Relaxed crystal structures

Cu2MoSe4 (I-42m), relaxed in rev-vdW-DF2:
{"group": "I-42m", "cell": {"a": 5.525, "c": 10.697}, "sites": [["Cu", "4c", 0, 0.5, 0], ["Mo", "2a", 0, 0, 0], ["Se", "8i", 0.2436, 0.2436, 0.1337]]}
